Relaxed surfaces of IrPSe (P213)

Miller indices refer to the conventional cell with roughly a = 5.8 Å. A slab's termination, or an adsorbate's site, needn't be the most stable one. Unless it was free, the lattice is the bulk crystal's, which may come from another functional.

A (100) slab (8 Ir, 8 P and 8 Se atoms), relaxed in r2SCAN+rVV10:
24
Lattice="5.8141 0 0 0 5.8141 0 0 0 24.3816" pbc="T T F"
Se 0.644 3.593 7.106
P 2.153 0.754 7.253
Ir 2.922 2.77 7.91
Ir 0.102 0.049 8.004
Se 3.558 5.129 8.418
P 5.136 2.236 8.485
Se 2.234 2.24 10.084
P 0.659 5.134 10.062
Ir 5.727 2.994 10.655
Ir 2.824 5.729 10.806
Se 5.138 0.672 11.402
P 3.58 3.583 11.415
P 2.234 0.676 12.967
Se 0.676 3.579 12.98
Ir 2.99 2.822 13.575
Ir 0.088 0.087 13.727
P 5.155 2.227 14.32
Se 3.58 5.147 14.298
P 0.678 5.143 15.896
Se 2.256 2.222 15.964
Ir 5.712 2.956 16.378
Ir 2.892 5.677 16.472
P 3.661 3.661 17.129
Se 5.17 0.686 17.276

A (201) slab (16 Ir, 16 P and 16 Se atoms), relaxed in r2SCAN+rVV10:
48
Lattice="5.8141 0 0 0 13.0007 0 0 0 24.2252" pbc="T T F"
P 3.095 1.665 7.236
P 2.135 11.207 7.426
Ir 2.905 3.762 7.805
Se 3.566 9.435 7.777
Se 2.232 6.183 7.85
Ir 0.06 10.386 7.872
Se 5.294 4.192 8.248
Se 0.642 0.929 8.426
Ir 3.004 12.956 8.73
Ir 5.769 6.601 8.935
P 5.174 12.093 9.18
P 0.698 8.761 9.348
P 3.564 6.783 9.708
P 2.292 3.498 9.906
Ir 0.137 2.633 10.231
Ir 2.84 8.982 10.226
Se 3.631 1.675 10.462
Se 2.281 11.397 10.592
Se 5.149 9.402 11.091
Se 0.671 6.101 11.153
Ir 2.999 5.159 11.352
Ir 5.773 11.814 11.433
P 5.157 4.282 11.728
P 0.706 1.007 11.833
P 3.613 11.993 12.392
P 2.25 8.718 12.497
Ir 2.865 1.187 12.793
Ir 0.092 7.842 12.874
Se 2.242 3.598 13.134
Se 3.578 6.9 13.073
Se 5.188 1.604 13.633
Se 0.724 11.325 13.763
Ir 5.747 4.019 14
Ir 3.044 10.368 13.995
P 5.199 9.503 14.32
P 0.657 6.218 14.517
P 3.605 4.239 14.877
P 2.267 0.907 15.045
Ir 2.862 6.399 15.291
Ir 0.097 0.044 15.495
Se 3.549 12.072 15.799
Se 2.387 8.808 15.977
Ir 2.967 2.614 16.353
Se 0.658 3.566 16.448
Se 5.139 6.817 16.375
Ir 5.812 9.239 16.42
P 5.042 1.793 16.8
P 0.188 11.336 16.99

A (110) slab (12 Ir, 12 P and 12 Se atoms), relaxed in r2SCAN+rVV10:
36
Lattice="5.8141 0 0 0 8.2223 0 0 0 26.8134" pbc="T T F"
Se 0.484 6.201 7.076
Se 3.453 3.207 7.984
Ir 5.7 0.005 8.498
Ir 5.754 4.05 8.511
P 2.007 4.997 8.466
P 3.597 0.023 9.16
P 0.527 2.005 9.377
Ir 2.739 1.918 10.243
Ir 2.96 6.194 10.205
P 5.087 5.185 10.338
Se 0.665 7.098 10.405
Se 5.065 2.048 11.303
Se 2.191 4.102 11.418
P 2.2 0.951 12.337
Ir 5.683 4.225 12.384
Se 3.553 7.281 12.374
Ir 0.046 8.22 12.529
P 3.535 4.117 13.311
P 0.628 6.16 13.503
Ir 2.953 2.058 14.285
Se 0.646 2.997 14.439
Ir 2.776 6.053 14.43
P 5.107 1.104 14.476
Se 5.098 6.176 15.396
Se 2.157 0.008 15.51
Se 3.572 3.18 16.409
P 2.18 5.093 16.475
Ir 5.646 0.137 16.57
Ir 0.053 4.084 16.608
P 3.434 0.051 17.437
P 0.69 2.032 17.653
Ir 2.793 2.051 18.315
P 4.914 5.281 18.348
Ir 2.847 6.228 18.303
Se 0.546 7.071 18.829
Se 3.391 4.076 19.737

A (111) slab (16 Ir, 16 P and 16 Se atoms), relaxed in r2SCAN+rVV10 with the first 19 atoms held:
48
Lattice="8.2223 0 0 4.1112 7.1208 0 0 0 28.1243" pbc="T T F"
P 7.113 3.014 11.669
P 10.278 4.653 11.669
P 7.276 6.574 11.669
Se 5.059 0.547 12.442
Se 2.056 2.466 12.442
Se 5.219 4.108 12.442
P 0 0 13.214
Ir 8.108 2.307 13.687
Ir 10.392 5.868 13.687
Ir 6.167 6.066 13.687
Ir 4.111 2.374 13.874
Se 8.222 4.747 14.251
P 3.002 0.64 15.025
P 6.167 2.279 15.025
P 3.165 4.201 15.025
Se 6.167 0.092 15.799
Se 1.108 1.734 15.799
Se 5.059 5.294 15.799
P 8.222 4.747 16.571
Ir 0 0 7.374
P 7.303 1.755 8.333
P 11.273 5.447 8.333
P 6.091 7.04 8.333
Se 9.165 2.972 8.994
Se 6.214 4.819 8.994
Se 9.289 6.451 8.994
P 4.111 2.374 10.006
Ir 2.203 1.157 10.321
Ir 6.119 1.33 10.321
Ir 4.011 4.634 10.321
Ir 8.222 4.747 10.53
Se 0 0 10.901
Ir 6.286 3.506 17.052
Ir 10.265 3.691 17.052
Ir 8.116 7.045 17.052
Ir 0 0 17.208
Se 4.111 2.374 17.561
P 7.3 1.838 18.346
P 11.203 5.403 18.346
P 6.164 7.001 18.346
Se 9.167 2.976 19.249
Se 6.216 4.815 19.249
Se 9.284 6.451 19.249
P 4.111 2.374 19.859
Ir 2.114 1.165 20.182
Ir 6.156 1.248 20.182
Ir 4.063 4.707 20.182
Se 0 0 20.971
